Relaxed point defects in Sc2HfPd2Sn (I41/amd)

Each is one defect in a periodic cell, named by the atoms that it adds and removes. Nearby atoms may have rearranged, and its site needn't be the most stable one. Unless it was free, the lattice is the bulk crystal's, which may come from another functional.

One interstitial H atom (HHf8Pd16Sc16Sn8), relaxed in r2SCAN with the lattice free:
49
Lattice="-8.7596 0 0 0 -8.7596 0 0 0 12.33" pbc="T T T"
Pd -6.034 -6.566 0.36
Pd -2.728 -6.566 0.36
Hf -0.001 -6.566 0.838
Sc -7.103 -3.845 1.53
Sc -1.658 -3.845 1.53
Sc -7.103 -0.527 1.53
Sc -1.658 -0.527 1.53
Hf -4.381 -2.186 2.179
Pd -4.381 -8.234 2.71
Pd -4.381 -4.897 2.71
Sn -6.57 -6.566 3.062
Sn -2.191 -6.566 3.062
Pd -0.001 -8.22 3.45
Pd -0.001 -4.911 3.45
Hf -0.001 -2.186 3.928
Sc -6.071 -3.876 4.613
Sc -2.691 -3.876 4.613
H -4.381 -2.186 4.613
Sc -6.071 -0.496 4.613
Sc -2.691 -0.496 4.613
Hf -4.381 -6.566 5.298
Pd -7.106 -6.566 5.777
Pd -1.655 -6.566 5.777
Sn -0.001 -8.756 6.164
Sn -0.001 -4.375 6.164
Pd -7.092 -2.186 6.516
Pd -1.67 -2.186 6.516
Hf -4.381 -2.186 7.048
Sc -6.04 -8.223 7.696
Sc -2.722 -8.223 7.696
Sc -6.04 -4.908 7.696
Sc -2.722 -4.908 7.696
Hf -0.001 -6.566 8.389
Pd -0.001 -3.839 8.866
Pd -0.001 -0.532 8.866
Sn -6.578 -2.186 9.242
Sn -2.184 -2.186 9.242
Pd -4.381 -3.833 9.602
Pd -4.381 -0.539 9.602
Hf -4.381 -6.566 10.083
Sc -7.104 -8.222 10.778
Sc -1.658 -8.222 10.778
Sc -7.104 -4.909 10.778
Sc -1.658 -4.909 10.778
Hf -0.001 -2.186 11.474
Pd -6.028 -2.186 11.954
Pd -2.734 -2.186 11.954
Sn -4.381 -8.748 12.314
Sn -4.381 -4.383 12.314
